Relaxed structures: FePd6Ir

In FePd6Ir, every Ir atom was replaced by Mn, Co or Pt. Each began in the structure of FePd6Ir, and the atoms and the lattice relaxed within its symmetry.

FePd6Ir (P4/mmm), spin-polarized, relaxed in r2SCAN (VASP) (doubtful):
{"group": "P4/mmm", "cell": {"a": 3.888, "c": 7.727}, "sites": [["Fe", "1a", 0, 0, 0], ["Ir", "1b", 0, 0, 0.5], ["Pd", "1c", 0.5, 0.5, 0], ["Pd", "1d", 0.5, 0.5, 0.5], ["Pd", "4i", 0, 0.5, 0.2462]]}

FePd6Pt (P4/mmm), spin-polarized, relaxed in r2SCAN (VASP):
{"group": "P4/mmm", "cell": {"a": 3.894, "c": 7.775}, "sites": [["Fe", "1a", 0, 0, 0], ["Pd", "1c", 0.5, 0.5, 0], ["Pd", "1d", 0.5, 0.5, 0.5], ["Pd", "4i", 0, 0.5, 0.2413], ["Pt", "1b", 0, 0, 0.5]]}
